Relaxed structures from a DFT study of these cases:
- an O vacancy with added H near the interface of SiO2 on Si(001) (model 2)
- an O vacancy near the interface of SiO2 on Si(001) (model 2)

They can include metastable forms and reference structures, such as a clean host or a free molecule. Learned potentials proposed many of the starting structures, and made any amorphous part.

A periodic cell (H6O84Si167), relaxed in r2SCAN:
257
Lattice="12.1738 0 0 0 12.1738 0 0.0833 -0.0539 29.9199" pbc="T T T"
H 12.123 8.183 0.043
Si 9.069 6.954 0.195
Si 7.031 10.752 0.528
O 7.852 7.938 0.649
Si 4.11 5.252 0.653
Si 0.936 0.415 0.807
O 8.604 5.58 0.916
O 3.864 6.803 1.043
H 3.529 1.235 1.107
Si 10.063 3.014 1.082
Si 11.164 7.76 1.079
O 2.046 11.428 1.129
Si 4.914 1.764 1.208
Si 0.027 4.102 1.206
Si 10.911 11.649 1.248
Si 7.317 8.846 1.928
O 2.989 9.104 1.871
Si 6.149 0.057 2.202
Si 8.734 4.596 2.221
Si 1.135 2.341 2.287
Si 4.738 3.763 2.358
Si 3.541 7.654 2.4
Si 2.515 10.568 2.441
Si 9.921 1.155 2.472
Si 12.055 6.072 2.451
Si 10.994 9.659 2.453
Si 6.739 4.276 3.525
Si 5.588 8.001 3.494
Si 7.93 0.664 3.627
Si 9.033 9.191 3.609
Si 4.354 11.499 3.604
Si 2.959 3.009 3.669
Si 1.797 6.68 3.69
Si 10.274 5.463 3.81
Si 0.638 10.226 3.815
Si 11.648 1.818 3.864
Si 6.128 6.128 4.888
Si 3.678 1.166 4.965
Si 7.307 2.48 4.981
Si 2.393 4.843 5.039
Si 9.638 7.353 5.035
Si 4.938 9.714 5.004
Si 8.493 10.994 5.009
Si 10.971 3.66 5.148
Si 0.05 12.11 5.116
Si 1.223 8.432 5.155
Si 5.486 1.831 6.343
Si 4.29 5.481 6.302
Si 1.895 0.564 6.407
Si 9.111 3.036 6.416
Si 7.856 6.706 6.396
Si 11.502 7.89 6.421
Si 3.103 9.092 6.394
Si 6.703 10.358 6.393
Si 10.34 11.54 6.393
Si 0.618 4.276 6.473
Si 6.091 0.007 7.727
Si 9.74 1.193 7.749
Si 4.88 3.66 7.712
Si 3.679 7.272 7.742
Si 1.252 2.404 7.755
Si 8.499 4.876 7.757
Si 12.144 6.094 7.807
Si 7.277 8.532 7.763
Si 10.942 9.729 7.773
Si 2.48 10.918 7.763
Si 7.92 0.577 9.094
Si 11.589 1.783 9.101
Si 3.063 3.037 9.111
Si 6.687 4.251 9.12
Si 10.321 5.465 9.143
Si 1.831 6.716 9.119
Si 5.464 7.916 9.131
Si 9.111 9.123 9.114
Si 0.625 10.327 9.114
Si 4.285 11.568 9.111
Si 7.289 2.38 10.445
Si 10.948 3.602 10.448
Si 3.657 1.196 10.484
Si 2.441 4.875 10.455
Si 6.101 6.1 10.479
Si 9.73 7.321 10.478
Si 1.229 8.53 10.519
Si 4.86 9.757 10.487
Si 8.526 10.946 10.483
Si 12.198 12.14 10.492
Si 5.482 1.786 11.841
Si 9.117 2.959 11.786
Si 0.599 4.247 11.786
Si 4.272 5.481 11.821
Si 7.921 6.738 11.845
Si 6.688 10.371 11.829
Si 1.855 0.544 11.877
Si 11.535 7.945 11.858
Si 3.053 9.169 11.89
Si 10.367 11.527 11.851
Si 1.254 2.428 13.129
Si 8.498 4.814 13.061
Si 12.12 6.072 13.129
Si 9.718 1.154 13.202
Si 4.913 3.647 13.156
Si 3.712 7.321 13.18
Si 7.342 8.608 13.209
Si 6.024 12.133 13.245
Si 10.974 9.755 13.306
Si 2.419 10.918 13.373
Si 10.273 5.361 14.444
Si 1.801 6.707 14.393
Si 11.619 1.768 14.455
Si 3.102 2.999 14.48
Si 6.738 4.306 14.507
Si 7.837 0.614 14.566
Si 5.572 7.917 14.564
Si 9.062 9.408 14.655
Si 4.275 11.482 14.745
Si 0.581 10.292 14.802
Si 2.562 4.93 15.667
Si 7.402 2.512 15.833
Si 11.012 3.581 15.778
O 9.325 8.278 15.819
Si 6.402 6.155 15.899
Si 12.151 0.113 16.026
Si 3.688 1.258 15.963
Si 1.117 8.263 16.021
Si 4.861 9.552 16.114
Si 8.429 11.137 16.14
Si 9.411 6.68 16.174
Si 0.697 4.362 16.968
Si 4.221 5.985 17.015
Si 10.095 0.323 17.248
Si 5.593 1.994 17.188
Si 9.361 2.638 17.175
Si 11.551 7.033 17.291
Si 3.21 8.185 17.287
Si 1.835 0.798 17.353
Si 6.75 9.966 17.528
O 0.181 5.705 17.794
O 5.347 3.317 18.104
O 6.082 0.845 18.22
H 2.214 11.787 18.165
Si 1.52 2.864 18.517
O 9.142 3.41 18.634
O 11.336 7.895 18.639
Si 4.274 4.371 18.704
O 3.015 8.492 18.894
O 2.924 3.527 19.047
O 10.045 10.133 19.048
Si 6.027 11.614 19.004
Si 7.258 8.421 19.37
Si 10.516 11.647 19.376
O 6.253 7.131 19.501
O 8.816 7.907 19.498
Si 10.265 8.632 19.571
O 4.525 11.424 19.598
O 0.5 2.849 19.78
O 12.08 11.723 19.85
O 4.861 4.942 20.098
Si 8.92 3.205 20.229
O 7.052 11.691 20.262
O 7.929 1.956 20.467
Si 2.949 8.334 20.506
O 9.641 -0.022 20.648
H 6.979 9.239 20.571
Si 5.378 6.366 20.655
O 2.335 0.056 20.806
O 10.331 2.862 20.934
Si 8.131 0.447 21.013
O 8.261 4.487 20.973
O 4.077 7.274 21.017
O 1.448 7.938 20.96
O 10.981 8.725 21.011
Si 3.664 11.298 20.956
Si 11.913 2.735 21.192
O 3.263 9.758 21.184
Si 0.761 12.114 21.184
Si 12.2 7.936 21.737
O 0.169 1.306 21.813
O 11.706 6.401 21.796
O 6.321 5.991 21.927
O 0.142 3.873 22.246
O 4.568 11.737 22.213
Si 7.352 4.785 22.297
O 0.669 10.96 22.286
H 7.949 0.356 22.464
O 6.601 3.409 22.736
Si 12.017 5.298 22.922
O 0.126 8.631 23.208
O 8.255 5.226 23.574
Si 12.231 10.213 23.565
O 4.967 1.586 23.748
O 1.159 5.794 23.696
Si 4.605 0.02 23.757
O 10.722 10.763 23.78
O 10.826 5.29 23.997
Si 6.122 2.646 24.086
O 3.148 11.923 24.409
Si 9.435 4.789 24.601
O 5.717 11.407 24.61
O 9.554 3.174 24.715
O 7.335 1.851 24.824
O 8.213 10.647 24.754
O 5.612 6.362 24.944
O 6.327 8.887 24.937
O 0.968 10.513 24.877
O 3.243 5.22 24.996
Si 9.732 11.102 25.015
O 5.505 3.755 25.074
O 9.672 0.542 25.23
Si 1.659 5.408 25.169
Si 6.733 10.399 25.333
Si 8.839 1.919 25.434
Si 4.75 5.105 25.487
Si 2.397 10.99 25.486
O 0.979 3.982 25.586
Si 6.056 7.609 25.869
O 3.322 9.717 25.869
O 9.215 5.46 26.061
O 1.288 6.623 26.179
O 10.31 10.18 26.21
O 2.924 2.471 26.532
Si 1.386 2.917 26.747
O 7.391 7.253 26.707
O 0.462 1.561 26.801
O 4.866 7.916 26.92
O 2.167 11.765 26.883
O 8.774 2.241 27.014
O 6.678 10.546 26.965
O 4.733 5.167 27.104
H 3.63 2.647 27.164
Si 8.286 6.029 27.259
Si 3.738 9.005 27.272
O 12.025 8.506 27.48
Si 1.099 7.435 27.571
Si 11.134 9.878 27.556
Si 0.91 0.238 27.66
O 7.31 4.819 27.745
O 12.013 11.215 27.834
O 2.432 8.302 27.913
O 5.437 2.922 28.067
O 1.148 3.699 28.126
Si 5.775 4.516 28.138
O 5.511 0.301 28.252
O 4.422 10.062 28.306
Si 5.839 10.873 28.343
O 9.286 0.157 28.483
Si 8.88 1.726 28.526
O 9.158 6.594 28.508
O 0.927 6.284 28.717
O 10.012 9.791 28.748
Si 5.868 1.681 29.031
O 1.272 0.752 29.157
O 7.461 1.826 29.289
Si 1.315 4.792 29.283
O 9.883 2.652 29.391
O 5.496 5.13 29.599
Si 9.397 11.098 29.571
O 2.886 4.722 29.737
